Relaxed structures from a DFT study of MgCp2 adsorbed on bare C54-TiSi2(001)

They can include metastable forms and reference structures, such as a clean host or a free molecule. Learned potentials proposed many of the starting structures, and made any amorphous part.

A slab (10 C, 10 H, 1 Mg, 64 Si and 32 Ti atoms), relaxed in r2SCAN+rVV10 with the first 48 atoms held:
117
Lattice="12.5473 0 0 -1.763 12.492 0 0 0 27" pbc="T T F"
Si 4.962 0.254 5
Ti 2.242 0.781 5
Si 12.07 1.307 5
Si 9.447 1.816 5
Ti 6.727 2.342 5
Si 4.008 2.869 5
Si 1.384 3.377 5
Ti 11.212 3.904 5
Si 8.493 4.43 5
Si 5.869 4.939 5
Ti 3.15 5.465 5
Si 0.43 5.992 5
Si 10.354 6.5 5
Ti 7.635 7.027 5
Si 4.915 7.553 5
Si 2.292 8.062 5
Ti -0.428 8.588 5
Si 9.4 9.115 5
Si 6.776 9.623 5
Ti 4.057 10.15 5
Si 1.337 10.676 5
Si -1.286 11.184 5
Ti 8.542 11.711 5
Si 5.822 12.238 5
Ti 0 0 7.127
Si 9.828 0.527 7.127
Si 7.204 1.035 7.127
Ti 4.485 1.562 7.127
Si 1.765 2.088 7.127
Si 11.689 2.596 7.127
Ti 8.97 3.123 7.127
Si 6.25 3.65 7.127
Si 3.627 4.158 7.127
Ti 0.907 4.684 7.127
Si 10.735 5.211 7.127
Si 8.112 5.719 7.127
Ti 5.392 6.246 7.127
Si 2.673 6.773 7.127
Si 0.049 7.281 7.127
Ti 9.877 7.808 7.127
Si 7.157 8.334 7.127
Si 4.534 8.842 7.127
Ti 1.815 9.369 7.127
Si -0.905 9.896 7.127
Si 9.019 10.404 7.127
Ti 6.299 10.931 7.127
Si 3.58 11.457 7.127
Si 0.956 11.965 7.127
Ti 6.274 0.001 9.239
Si 8.059 2.051 9.242
Si 9.879 4.195 9.242
Ti 11.663 6.247 9.239
Si 6.281 7.331 9.245
Ti 8.088 9.369 9.24
Si 9.894 11.408 9.245
Si 3.54 0.58 9.291
Si 0.906 1.078 9.287
Si 5.417 2.571 9.336
Ti 2.692 3.122 9.28
Si -0.025 3.685 9.331
Si 4.491 5.158 9.289
Si 1.855 5.67 9.291
Si 8.933 6.828 9.282
Ti 3.602 7.813 9.327
Si 0.903 8.301 9.261
Si 10.825 8.79 9.283
Si 5.352 9.948 9.285
Si 2.726 10.435 9.261
Ti 0.027 10.925 9.331
Si 7.241 11.913 9.285
Ti 10.754 1.558 9.35
Ti 7.189 4.688 9.352
Si 7.723 3.145 11.347
Si 6.692 6.262 11.349
Ti 8.585 0.73 11.374
Si 5.837 1.176 11.446
Si 10.242 3.108 11.35
Ti 9.346 5.515 11.367
Si 4.14 6.341 11.372
Ti 1.436 6.986 11.392
Si 11.234 7.453 11.443
Ti 5.761 8.646 11.39
Si 3.077 9.309 11.39
Si 0.56 9.429 11.391
Ti 10.413 10.09 11.388
Si 4.934 11.29 11.443
Ti 2.189 11.75 11.39
Si -0.521 12.389 11.383
Si 9.477 12.474 11.352
Si 3.15 1.913 11.486
Ti 0.403 2.378 11.514
Si 2.269 4.336 11.482
Si -0.469 5.094 11.465
Si 8.523 8.187 11.458
Si 7.652 10.546 11.461
Ti 5.012 3.879 11.564
H 11.703 1.887 13.265
H 6.368 4.376 13.412
C 5.46 4.047 13.918
C -0.051 2.201 13.952
Mg 2.327 3.024 14.039
H 5.892 1.888 14.292
H 4.446 5.989 14.342
H 11.924 4.323 14.366
H 0.872 0.233 14.482
C 5.302 2.766 14.514
C 4.535 4.931 14.538
C 0.701 1.27 14.736
C -0.095 3.433 14.676
C 4.277 2.846 15.455
C 3.799 4.203 15.475
C 0.655 3.273 15.841
C 1.144 1.933 15.882
H 3.975 2.052 16.122
H 3.083 4.616 16.169
H 0.82 4.029 16.595
H 1.741 1.503 16.672

A slab (10 C, 10 H, 1 Mg, 64 Si and 32 Ti atoms), relaxed in r2SCAN+rVV10 with the first 48 atoms held:
117
Lattice="12.5473 0 0 -1.763 12.492 0 0 0 27" pbc="T T F"
Si 4.962 0.254 5
Ti 2.242 0.781 5
Si 12.07 1.307 5
Si 9.447 1.816 5
Ti 6.727 2.342 5
Si 4.008 2.869 5
Si 1.384 3.377 5
Ti 11.212 3.904 5
Si 8.493 4.43 5
Si 5.869 4.939 5
Ti 3.15 5.465 5
Si 0.43 5.992 5
Si 10.354 6.5 5
Ti 7.635 7.027 5
Si 4.915 7.553 5
Si 2.292 8.062 5
Ti -0.428 8.588 5
Si 9.4 9.115 5
Si 6.776 9.623 5
Ti 4.057 10.15 5
Si 1.337 10.676 5
Si -1.286 11.184 5
Ti 8.542 11.711 5
Si 5.822 12.238 5
Ti 0 0 7.127
Si 9.828 0.527 7.127
Si 7.204 1.035 7.127
Ti 4.485 1.562 7.127
Si 1.765 2.088 7.127
Si 11.689 2.596 7.127
Ti 8.97 3.123 7.127
Si 6.25 3.65 7.127
Si 3.627 4.158 7.127
Ti 0.907 4.684 7.127
Si 10.735 5.211 7.127
Si 8.112 5.719 7.127
Ti 5.392 6.246 7.127
Si 2.673 6.773 7.127
Si 0.049 7.281 7.127
Ti 9.877 7.808 7.127
Si 7.157 8.334 7.127
Si 4.534 8.842 7.127
Ti 1.815 9.369 7.127
Si -0.905 9.896 7.127
Si 9.019 10.404 7.127
Ti 6.299 10.931 7.127
Si 3.58 11.457 7.127
Si 0.956 11.965 7.127
Si 5.4 2.622 9.243
Si -0.002 3.621 9.246
Ti 3.592 7.803 9.24
Si 10.766 8.905 9.24
Si 5.414 9.837 9.232
Ti 0.039 10.937 9.239
Si 3.583 0.494 9.26
Si 0.945 0.981 9.277
Ti 10.761 1.562 9.257
Ti 7.193 4.68 9.271
Si 4.453 5.267 9.28
Si 1.806 5.759 9.255
Ti -0.882 6.252 9.345
Si 8.97 6.737 9.29
Si 6.341 7.226 9.267
Si 0.867 8.387 9.286
Ti 8.09 9.367 9.305
Si 2.759 10.354 9.281
Si 9.834 11.517 9.282
Si 7.208 12.014 9.294
Si 8.042 2.11 9.378
Ti 2.703 3.121 9.353
Si 9.912 4.11 9.354
Ti 4.508 12.489 9.356
Si 11.198 7.843 11.338
Si 4.987 10.899 11.321
Si 11.299 0.354 11.437
Si 5.77 1.544 11.36
Si 3.251 1.584 11.412
Ti 0.602 2.322 11.367
Ti 4.784 3.923 11.371
Si -0.356 4.71 11.359
Si 2.151 4.662 11.392
Si 6.616 5.944 11.4
Ti 1.285 7.087 11.377
Si 8.643 7.951 11.386
Ti 5.919 8.525 11.381
Ti 10.249 10.222 11.394
Si 7.534 10.773 11.356
Ti 2.333 11.645 11.363
Si -0.401 12.151 11.442
Si 10.438 2.709 11.528
Si 7.447 3.563 11.548
Ti 9.467 5.449 11.483
Si 4.017 6.6 11.45
Si 3.201 8.966 11.475
Si 0.419 9.782 11.478
Ti 8.505 0.776 11.589
H 10.409 6.376 13.289
H 7.02 12.05 13.696
H 4.333 12.099 13.679
Mg 8.684 3.627 13.912
C 8.159 0.403 13.976
C 9.917 5.684 13.979
C 6.74 0.37 14.096
H 7.977 6.72 14.377
H 11.605 4.312 14.509
C 8.718 6 14.69
C 8.621 1.461 14.815
C 10.635 4.718 14.757
C 6.332 1.419 14.914
H 9.658 1.608 15.097
H 5.312 1.674 15.162
C 7.486 2.086 15.381
C 8.674 5.204 15.835
C 9.864 4.418 15.883
H 7.494 2.866 16.128
H 7.878 5.191 16.565
H 10.119 3.706 16.656

A slab (10 C, 10 H, 1 Mg, 64 Si and 32 Ti atoms), relaxed in r2SCAN+rVV10 with the first 48 atoms held:
117
Lattice="12.5473 0 0 -1.763 12.492 0 0 0 27" pbc="T T F"
Si 4.962 0.254 5
Ti 2.242 0.781 5
Si 12.07 1.307 5
Si 9.447 1.816 5
Ti 6.727 2.342 5
Si 4.008 2.869 5
Si 1.384 3.377 5
Ti 11.212 3.904 5
Si 8.493 4.43 5
Si 5.869 4.939 5
Ti 3.15 5.465 5
Si 0.43 5.992 5
Si 10.354 6.5 5
Ti 7.635 7.027 5
Si 4.915 7.553 5
Si 2.292 8.062 5
Ti -0.428 8.588 5
Si 9.4 9.115 5
Si 6.776 9.623 5
Ti 4.057 10.15 5
Si 1.337 10.676 5
Si -1.286 11.184 5
Ti 8.542 11.711 5
Si 5.822 12.238 5
Ti 0 0 7.127
Si 9.828 0.527 7.127
Si 7.204 1.035 7.127
Ti 4.485 1.562 7.127
Si 1.765 2.088 7.127
Si 11.689 2.596 7.127
Ti 8.97 3.123 7.127
Si 6.25 3.65 7.127
Si 3.627 4.158 7.127
Ti 0.907 4.684 7.127
Si 10.735 5.211 7.127
Si 8.112 5.719 7.127
Ti 5.392 6.246 7.127
Si 2.673 6.773 7.127
Si 0.049 7.281 7.127
Ti 9.877 7.808 7.127
Si 7.157 8.334 7.127
Si 4.534 8.842 7.127
Ti 1.815 9.369 7.127
Si -0.905 9.896 7.127
Si 9.019 10.404 7.127
Ti 6.299 10.931 7.127
Si 3.58 11.457 7.127
Si 0.956 11.965 7.127
Si 9.886 4.204 9.241
Ti -0.883 6.246 9.237
Si 6.317 7.31 9.249
Ti 8.1 9.355 9.239
Si 5.35 9.903 9.25
Si 9.892 11.407 9.248
Ti 6.288 0.002 9.301
Si 3.539 0.571 9.35
Si 0.925 1.058 9.319
Ti 10.745 1.557 9.345
Si 8.056 2.083 9.258
Si 5.419 2.595 9.256
Ti 2.689 3.123 9.277
Si -0.024 3.679 9.332
Ti 7.182 4.692 9.33
Si 4.464 5.209 9.258
Si 1.842 5.681 9.278
Si 8.936 6.814 9.284
Ti 3.597 7.817 9.316
Si 0.906 8.306 9.254
Si 10.827 8.788 9.281
Si 2.723 10.462 9.291
Ti 0.026 10.938 9.339
Si 7.239 11.9 9.279
Ti 8.604 0.755 11.341
Si 5.682 1.404 11.348
Si 10.204 3.091 11.335
Si 5.193 11.119 11.349
Si 7.692 3.183 11.409
Ti 5.043 3.943 11.38
Si 2.273 4.442 11.414
Ti 9.354 5.513 11.389
Si 6.674 6.185 11.368
Si 4.134 6.375 11.381
Ti 1.424 6.999 11.391
Si 11.242 7.447 11.447
Si 8.482 8.146 11.445
Ti 5.783 8.601 11.392
Si 3.079 9.276 11.374
Si 0.506 9.419 11.358
Ti 10.368 10.066 11.387
Si -0.589 12.325 11.433
Si 9.442 12.473 11.367
Ti 0.416 2.385 11.518
Si -0.479 5.093 11.467
Si 7.699 10.506 11.492
Ti 2.21 11.753 11.542
Si 3.16 2.115 11.602
H 11.775 2.877 13.249
H 3.377 11.16 13.369
C 2.589 11.697 13.902
Mg 1.959 1.206 14.013
C -0.041 2.472 13.961
H 1.062 10.096 14.224
H 5.388 1.113 14.409
H 1.205 4.275 14.408
H 11.512 0.537 14.512
C 1.451 11.068 14.486
C 4.573 0.428 14.59
C 0.822 3.32 14.733
C 12.187 1.336 14.785
C 0.955 11.908 15.481
C 3.574 0.57 15.557
C 1.07 2.689 15.948
C 0.331 1.472 15.985
H 0.127 11.685 16.135
H 3.514 1.359 16.293
H 1.714 3.06 16.733
H 0.32 0.769 16.804

A slab (10 C, 10 H, 1 Mg, 64 Si and 32 Ti atoms), relaxed in rev-vdW-DF2 with the first 48 atoms held:
117
Lattice="12.6175 0 0 -1.7729 12.5619 0 0 0 27.1512" pbc="T T F"
Si 4.99 0.255 5.028
Ti 2.255 0.785 5.028
Si 12.138 1.314 5.028
Si 9.5 1.826 5.028
Ti 6.765 2.355 5.028
Si 4.03 2.885 5.028
Si 1.392 3.396 5.028
Ti 11.275 3.926 5.028
Si 8.541 4.455 5.028
Si 5.902 4.967 5.028
Ti 3.168 5.496 5.028
Si 0.432 6.026 5.028
Si 10.412 6.536 5.028
Ti 7.678 7.066 5.028
Si 4.942 7.595 5.028
Si 2.305 8.107 5.028
Ti -0.43 8.636 5.028
Si 9.453 9.166 5.028
Si 6.814 9.677 5.028
Ti 4.08 10.207 5.028
Si 1.344 10.736 5.028
Si -1.293 11.247 5.028
Ti 8.59 11.777 5.028
Si 5.855 12.306 5.028
Ti 0 0 7.167
Si 9.883 0.53 7.167
Si 7.244 1.041 7.167
Ti 4.51 1.571 7.167
Si 1.775 2.1 7.167
Si 11.755 2.611 7.167
Ti 9.02 3.141 7.167
Si 6.285 3.67 7.167
Si 3.647 4.181 7.167
Ti 0.912 4.71 7.167
Si 10.795 5.24 7.167
Si 8.157 5.751 7.167
Ti 5.422 6.281 7.167
Si 2.688 6.811 7.167
Si 0.049 7.322 7.167
Ti 9.932 7.852 7.167
Si 7.197 8.381 7.167
Si 4.559 8.892 7.167
Ti 1.825 9.421 7.167
Si -0.91 9.951 7.167
Si 9.069 10.462 7.167
Ti 6.334 10.992 7.167
Si 3.6 11.521 7.167
Si 0.961 12.032 7.167
Ti 6.309 0.002 9.291
Si 3.566 0.581 9.341
Si 0.908 1.079 9.345
Si 8.108 2.07 9.294
Ti 2.707 3.141 9.336
Si 9.931 4.212 9.293
Si 4.518 5.194 9.345
Si 1.857 5.704 9.341
Ti 11.728 6.282 9.291
Si 8.99 6.863 9.33
Si 6.31 7.367 9.296
Si 0.911 8.356 9.314
Si 10.879 8.842 9.332
Ti 8.132 9.421 9.293
Si 5.388 10.002 9.334
Si 2.736 10.487 9.314
Si 9.955 11.476 9.296
Si 7.275 11.982 9.333
Ti 10.813 1.567 9.396
Si 5.439 2.587 9.387
Si -0.018 3.702 9.386
Ti 7.228 4.715 9.397
Ti 3.622 7.859 9.368
Ti 0.027 10.986 9.37
Ti 8.626 0.742 11.424
Si 10.302 3.111 11.412
Si 7.758 3.177 11.411
Ti 9.407 5.539 11.419
Si 6.735 6.285 11.412
Si 4.146 6.397 11.437
Ti 1.432 7.035 11.443
Ti 5.798 8.688 11.443
Ti 10.465 10.152 11.442
Ti 2.212 11.808 11.442
Si -0.507 12.436 11.448
Si 9.523 12.556 11.413
Si 5.857 1.192 11.512
Si -0.454 5.114 11.53
Si 11.286 7.502 11.506
Si 8.591 8.218 11.517
Si 3.098 9.336 11.456
Si 0.555 9.509 11.455
Si 7.673 10.62 11.52
Si 4.974 11.347 11.506
Si 3.174 1.913 11.557
Ti 0.417 2.382 11.58
Ti 5.029 3.91 11.613
Si 2.265 4.372 11.552
H 11.726 1.863 13.316
H 6.402 4.43 13.445
C -0.069 2.179 13.98
C 5.488 4.1 13.96
Mg 2.393 3.044 14.085
H 5.938 1.938 14.364
H 11.986 4.31 14.42
H 4.469 6.058 14.37
H 0.874 0.198 14.474
C 5.344 2.823 14.582
C 4.566 4.995 14.582
C 0.71 1.241 14.738
C -0.091 3.412 14.712
C 4.327 2.917 15.54
C 3.842 4.276 15.543
C 1.188 1.901 15.878
C 0.696 3.248 15.859
H 4.035 2.129 16.23
H 3.124 4.701 16.241
H 0.877 4.003 16.62
H 1.806 1.46 16.657

A slab (10 C, 10 H, 1 Mg, 64 Si and 32 Ti atoms), relaxed in vdW-DF2 with the first 48 atoms held:
117
Lattice="12.8861 0 0 -1.8106 12.8293 0 0 0 27.729" pbc="T T F"
Si 5.096 0.261 5.135
Ti 2.303 0.802 5.135
Si 12.396 1.342 5.135
Si 9.702 1.865 5.135
Ti 6.909 2.405 5.135
Si 4.116 2.946 5.135
Si 1.421 3.468 5.135
Ti 11.515 4.009 5.135
Si 8.722 4.55 5.135
Si 6.028 5.072 5.135
Ti 3.235 5.613 5.135
Si 0.442 6.154 5.135
Si 10.634 6.676 5.135
Ti 7.841 7.217 5.135
Si 5.048 7.757 5.135
Si 2.354 8.28 5.135
Ti -0.44 8.82 5.135
Si 9.654 9.361 5.135
Si 6.959 9.883 5.135
Ti 4.166 10.424 5.135
Si 1.373 10.964 5.135
Si -1.321 11.486 5.135
Ti 8.773 12.027 5.135
Si 5.979 12.568 5.135
Ti 0 0 7.319
Si 10.093 0.541 7.319
Si 7.399 1.063 7.319
Ti 4.606 1.604 7.319
Si 1.813 2.144 7.319
Si 12.005 2.666 7.319
Ti 9.212 3.207 7.319
Si 6.419 3.749 7.319
Si 3.725 4.27 7.319
Ti 0.931 4.811 7.319
Si 11.025 5.352 7.319
Si 8.331 5.873 7.319
Ti 5.538 6.415 7.319
Si 2.745 6.956 7.319
Si 0.05 7.478 7.319
Ti 10.144 8.019 7.319
Si 7.35 8.559 7.319
Si 4.656 9.081 7.319
Ti 1.864 9.622 7.319
Si -0.929 10.163 7.319
Si 9.262 10.685 7.319
Ti 6.469 11.226 7.319
Si 3.677 11.766 7.319
Si 0.982 12.288 7.319
Si 10.053 4.358 9.424
Si 10.23 11.729 9.445
Si 3.616 0.626 9.484
Ti 10.989 1.627 9.537
Si 8.218 2.204 9.526
Ti 2.769 3.213 9.528
Si 0.12 3.65 9.482
Si 1.862 5.848 9.515
Si 9.18 7.051 9.485
Si 6.5 7.428 9.483
Ti 3.707 8.038 9.525
Si 11.138 9.013 9.473
Si 5.662 10.156 9.487
Si 2.682 10.728 9.462
Ti 0.038 11.192 9.541
Si 7.27 12.351 9.468
Si 0.879 1.05 9.555
Si 5.597 2.677 9.562
Ti 7.414 4.792 9.583
Si 4.578 5.37 9.554
Ti -0.883 6.37 9.589
Si 0.959 8.562 9.566
Ti 8.312 9.658 9.558
Ti 4.595 12.808 9.589
Si 11.449 3.809 11.333
Si 4.09 10.266 11.35
Si 8.901 12.329 11.384
Ti 8.502 0.743 11.631
Ti 9.668 5.752 11.612
Si 6.735 6.253 11.638
Ti 1.447 7.119 11.638
Ti 6.136 8.783 11.591
Ti 10.681 10.4 11.593
Ti 2.197 12.093 11.605
Si -0.676 12.581 11.616
Si 5.776 1.499 11.716
Si 3.256 1.766 11.704
Si 8.882 3.282 11.747
Si 4.217 6.626 11.652
Si 11.563 7.998 11.697
Si 9 8.253 11.698
Ti 0.568 2.296 11.823
Ti 5.05 4.037 11.778
Si 0.894 9.706 11.754
Si 2.469 4.047 12.064
Si -0.677 5.877 12.486
Si 8.135 10.298 12.533
Si 4.65 12.271 12.639
H 11.898 1.526 13.537
H 6.562 4.287 13.715
C -0.197 1.904 14.184
C 5.672 4.107 14.312
H 0.98 0.043 14.623
Mg 2.619 3.208 14.581
H 11.959 3.968 14.678
H 4.876 6.175 14.663
H 5.912 1.94 14.829
C 0.744 1.066 14.874
C -0.269 3.143 14.902
C 4.882 5.129 14.93
C 5.424 2.885 15.014
C 1.274 1.791 15.955
C 0.648 3.097 15.967
C 4.471 3.137 16.019
C 4.118 4.543 15.956
H 1.95 1.402 16.703
H 0.778 3.856 16.726
H 3.48 5.069 16.652
H 4.162 2.439 16.783

A slab (10 C, 10 H, 1 Mg, 64 Si and 32 Ti atoms), relaxed in optB88-vdW with the first 48 atoms held:
117
Lattice="12.6778 0 0 -1.7814 12.6219 0 0 0 27.2808" pbc="T T F"
Si 5.014 0.257 5.052
Ti 2.265 0.789 5.052
Si 12.195 1.321 5.052
Si 9.545 1.835 5.052
Ti 6.797 2.366 5.052
Si 4.05 2.899 5.052
Si 1.398 3.412 5.052
Ti 11.329 3.945 5.052
Si 8.581 4.476 5.052
Si 5.93 4.99 5.052
Ti 3.183 5.522 5.052
Si 0.434 6.054 5.052
Si 10.462 6.568 5.052
Ti 7.714 7.1 5.052
Si 4.966 7.632 5.052
Si 2.316 8.146 5.052
Ti -0.433 8.677 5.052
Si 9.498 9.21 5.052
Si 6.847 9.723 5.052
Ti 4.099 10.256 5.052
Si 1.351 10.787 5.052
Si -1.299 11.3 5.052
Ti 8.631 11.833 5.052
Si 5.883 12.365 5.052
Ti 0 0 7.201
Si 9.93 0.532 7.201
Si 7.279 1.046 7.201
Ti 4.532 1.578 7.201
Si 1.783 2.11 7.201
Si 11.811 2.623 7.201
Ti 9.063 3.156 7.201
Si 6.315 3.688 7.201
Si 3.665 4.201 7.201
Ti 0.916 4.733 7.201
Si 10.847 5.265 7.201
Si 8.196 5.779 7.201
Ti 5.448 6.311 7.201
Si 2.701 6.843 7.201
Si 0.049 7.357 7.201
Ti 9.98 7.889 7.201
Si 7.231 8.421 7.201
Si 4.581 8.934 7.201
Ti 1.834 9.466 7.201
Si -0.914 9.999 7.201
Si 9.113 10.512 7.201
Ti 6.364 11.045 7.201
Si 3.617 11.576 7.201
Si 0.966 12.089 7.201
Ti 6.339 0.004 9.325
Si 8.149 2.079 9.335
Si 9.979 4.229 9.332
Ti -0.891 6.312 9.326
Si 6.338 7.401 9.337
Ti 8.171 9.465 9.326
Si 10.005 11.534 9.337
Si 3.581 0.595 9.38
Si 0.907 1.089 9.383
Ti 10.865 1.573 9.441
Si 5.469 2.593 9.433
Ti 2.721 3.155 9.374
Si -0.015 3.728 9.437
Ti 7.267 4.737 9.446
Si 4.548 5.213 9.383
Si 1.87 5.721 9.382
Si 9.035 6.902 9.368
Ti 3.641 7.897 9.419
Si 0.921 8.393 9.354
Si 10.932 8.875 9.368
Si 5.414 10.059 9.376
Si 2.745 10.539 9.352
Ti 0.027 11.037 9.424
Si 7.307 12.033 9.375
Ti 9.441 5.567 11.45
Ti 8.674 0.739 11.459
Si 10.358 3.143 11.46
Si 7.822 3.179 11.463
Si 6.763 6.335 11.465
Si 4.18 6.4 11.479
Ti 1.453 7.059 11.475
Ti 5.819 8.738 11.473
Si 3.113 9.416 11.507
Si 0.577 9.523 11.509
Ti 10.528 10.193 11.468
Ti 2.205 11.873 11.47
Si -0.537 12.519 11.488
Si 9.559 12.591 11.47
Si 5.887 1.181 11.568
Si 3.203 1.948 11.624
Ti 0.414 2.395 11.618
Si 2.298 4.364 11.622
Si -0.475 5.183 11.605
Si 11.336 7.532 11.56
Si 8.625 8.272 11.575
Si 7.734 10.633 11.589
Si 4.986 11.43 11.569
Ti 5.084 3.934 11.654
H 11.781 1.95 13.383
H 6.48 4.411 13.529
C -0.06 2.203 14.049
C 5.552 4.114 14.025
Mg 2.406 3.039 14.141
H 4.574 6.097 14.393
H 0.816 0.179 14.466
H 5.937 1.95 14.466
H -0.537 4.335 14.571
C 4.636 5.037 14.615
C 5.36 2.848 14.656
C 0.693 1.215 14.764
C -0.025 3.412 14.821
C 4.321 2.978 15.586
C 3.866 4.348 15.559
C 1.217 1.817 15.914
C 0.77 3.179 15.951
H 3.143 4.797 16.23
H 4.003 2.212 16.285
H 1.829 1.328 16.664
H 0.989 3.897 16.733

The free adsorbate (10 C, 10 H and 1 Mg atoms), relaxed in optB88-vdW:
21
pbc="F F F"
Mg 0 0 0
C -0.385 -2.185 -0.721
C -0.591 -1.319 -1.831
C -1.695 -0.473 -1.53
C -2.172 -0.817 -0.234
C -1.362 -1.875 0.266
H 0.373 -2.956 -0.647
H -0.017 -1.314 -2.75
H -2.11 0.289 -2.18
H -3.013 -0.363 0.277
H -1.479 -2.368 1.224
C 1.354 1.881 -0.264
C 0.381 2.181 0.73
C 0.597 1.311 1.834
C 1.703 0.471 1.523
C 2.171 0.824 0.226
H 1.463 2.379 -1.22
H -0.381 2.949 0.665
H 0.028 1.299 2.757
H 2.125 -0.292 2.166
H 3.011 0.376 -0.292

A slab (64 Si and 32 Ti atoms), relaxed in vdW-DF2 with the first 48 atoms held:
96
Lattice="12.8861 0 0 -1.8106 12.8293 0 0 0 27.729" pbc="T T F"
Si 5.096 0.261 5.135
Ti 2.303 0.802 5.135
Si 12.396 1.342 5.135
Si 9.702 1.865 5.135
Ti 6.909 2.405 5.135
Si 4.116 2.946 5.135
Si 1.421 3.468 5.135
Ti 11.515 4.009 5.135
Si 8.722 4.55 5.135
Si 6.028 5.072 5.135
Ti 3.235 5.613 5.135
Si 0.442 6.154 5.135
Si 10.634 6.676 5.135
Ti 7.841 7.217 5.135
Si 5.048 7.757 5.135
Si 2.354 8.28 5.135
Ti -0.44 8.82 5.135
Si 9.654 9.361 5.135
Si 6.959 9.883 5.135
Ti 4.166 10.424 5.135
Si 1.373 10.964 5.135
Si -1.321 11.486 5.135
Ti 8.773 12.027 5.135
Si 5.979 12.568 5.135
Ti 0 0 7.319
Si 10.093 0.541 7.319
Si 7.399 1.063 7.319
Ti 4.606 1.604 7.319
Si 1.813 2.144 7.319
Si 12.005 2.666 7.319
Ti 9.212 3.207 7.319
Si 6.419 3.749 7.319
Si 3.725 4.27 7.319
Ti 0.931 4.811 7.319
Si 11.025 5.352 7.319
Si 8.331 5.873 7.319
Ti 5.538 6.415 7.319
Si 2.745 6.956 7.319
Si 0.05 7.478 7.319
Ti 10.144 8.019 7.319
Si 7.35 8.559 7.319
Si 4.656 9.081 7.319
Ti 1.864 9.622 7.319
Si -0.929 10.163 7.319
Si 9.262 10.685 7.319
Ti 6.469 11.226 7.319
Si 3.677 11.766 7.319
Si 0.982 12.288 7.319
Si 10.063 4.357 9.436
Si 3.624 0.616 9.491
Si 0.891 1.018 9.539
Ti 11.007 1.627 9.528
Si 8.22 2.197 9.525
Si 5.602 2.623 9.536
Ti 2.761 3.21 9.544
Si 0.078 3.694 9.459
Si 4.578 5.392 9.524
Si 1.85 5.868 9.477
Si 9.166 7.053 9.489
Si 6.526 7.414 9.499
Ti 3.712 8.036 9.523
Si 11.137 9.012 9.483
Si 5.661 10.142 9.492
Si 2.695 10.716 9.466
Si 10.233 11.731 9.455
Si 7.289 12.338 9.48
Ti 7.399 4.795 9.582
Ti -0.888 6.391 9.577
Si 0.969 8.554 9.565
Ti 8.316 9.66 9.569
Ti 0.036 11.205 9.585
Ti 4.613 12.803 9.604
Si 4.096 10.23 11.369
Si 8.922 12.336 11.406
Si 11.265 3.657 11.465
Ti 8.521 0.761 11.634
Ti 0.6 2.45 11.612
Ti 5.046 4.019 11.605
Ti 9.646 5.742 11.604
Ti 1.415 7.067 11.627
Ti 6.163 8.766 11.603
Ti 10.724 10.417 11.609
Ti 2.209 12.061 11.606
Si 6.64 6.205 11.707
Si 4.177 6.6 11.672
Si 11.584 7.98 11.699
Si 9.052 8.261 11.721
Si -0.716 12.705 11.721
Si 5.727 1.5 11.791
Si 3.216 1.679 11.751
Si 8.68 3.328 11.755
Si 0.914 9.662 11.76
Si 2.575 3.921 12.216
Si -0.707 5.771 12.424
Si 8.159 10.291 12.528
Si 4.687 12.262 12.594
